Relaxed point defects in Li3ScHfO5 (Cm)

Each is one defect in a periodic cell, named by the atoms that it adds and removes. Nearby atoms may have rearranged, and its site needn't be the most stable one. Unless it was free, the lattice is the bulk crystal's, which may come from another functional.

One O vacancy (Hf9Li27O44Sc9), relaxed in r2SCAN:
89
Lattice="-0.4768 0 -10.2377 -4.6121 8.2536 4.8811 14.0749 -6.1902 -9.5244" pbc="T T T"
O 10.735 -2.052 -15.967
Li 11.077 -4.129 -15.702
Hf 8.935 -2.053 -14.915
O 9.03 -4.122 -14.681
O 9.023 0.019 -14.656
O 7.103 -2.065 -13.97
Li 7.056 0.006 -13.951
O 11.943 -4.127 -13.743
O 5.149 0 -13.275
O 9.974 -2.057 -13.052
Sc 5.265 -2.079 -12.98
Sc 10.092 -4.121 -12.742
Sc 10.104 0.015 -12.749
Li 7.955 -2.072 -11.988
Li 7.964 2.065 -11.982
O 8.308 0.003 -11.642
O 6.121 -2.07 -11.097
O 6.132 2.065 -11.092
O 10.948 -4.122 -10.89
Li 6.48 -0.005 -10.852
Li 11.324 -2.08 -10.608
Hf 4.343 2.061 -10.03
O 4.425 -0.004 -9.793
Hf 9.19 0.002 -9.8
Hf 14.013 -6.157 -9.568
O 9.288 -2.061 -9.542
Li 2.371 0.008 -9.223
Li 2.388 4.117 -9.195
O 2.509 2.062 -9.083
Li 7.266 -2.065 -8.887
Li 7.264 2.061 -8.885
O 7.348 -0.006 -8.845
Li 12.179 -4.124 -8.354
O 0.517 0.02 -8.42
O 0.526 4.106 -8.413
O 5.357 -2.072 -8.167
O 5.369 2.06 -8.16
Sc 0.686 2.062 -8.084
O 10.215 -4.124 -7.904
Sc 5.497 -0.007 -7.853
O 10.229 0.009 -7.918
Sc 10.344 -2.055 -7.61
Li -1.496 4.12 -7.339
Li 3.362 2.057 -7.105
O -1.165 2.064 -7.014
O -1.16 6.191 -7.014
Li 8.187 -0.002 -6.865
O 3.694 4.13 -6.751
O 3.709 -0.011 -6.745
O 8.546 -2.056 -6.524
O 8.549 2.104 -6.517
O 1.526 2.058 -6.182
Li -2.991 6.193 -6.202
Li 1.883 -0.02 -5.963
O 6.366 -0.004 -5.981
Li 1.879 4.134 -5.967
Li 6.716 -2.06 -5.727
Li 6.708 2.095 -5.727
Hf -0.295 2.063 -5.163
Hf -0.287 6.188 -5.161
O -0.195 -0.001 -4.902
Hf 4.582 -0.008 -4.908
O -0.205 4.126 -4.91
Hf 4.581 4.127 -4.914
O 4.672 2.061 -4.67
O 4.67 -2.077 -4.642
Li -2.226 4.129 -4.293
O -2.132 6.196 -4.229
Li 2.61 2.065 -4.124
O 2.744 -0.003 -3.953
O 2.732 4.131 -3.971
O 7.595 2.095 -3.708
O 0.766 2.066 -3.315
Sc 0.891 0.017 -2.974
Sc 0.888 4.115 -2.976
Sc 5.734 2.061 -2.73
Li -1.303 2.071 -2.225
Li -1.279 6.199 -2.227
Li 3.593 0.019 -1.994
Li 3.596 4.122 -1.997
O -0.912 4.092 -1.865
O 3.952 2.058 -1.634
O -3.107 6.192 -1.355
O 1.745 0.025 -1.084
O 1.745 4.108 -1.089
Li 2.149 2.069 -0.882
Hf -0.055 4.1 -0.04
O -1.86 4.106 0.95
Li -1.888 6.191 1.019
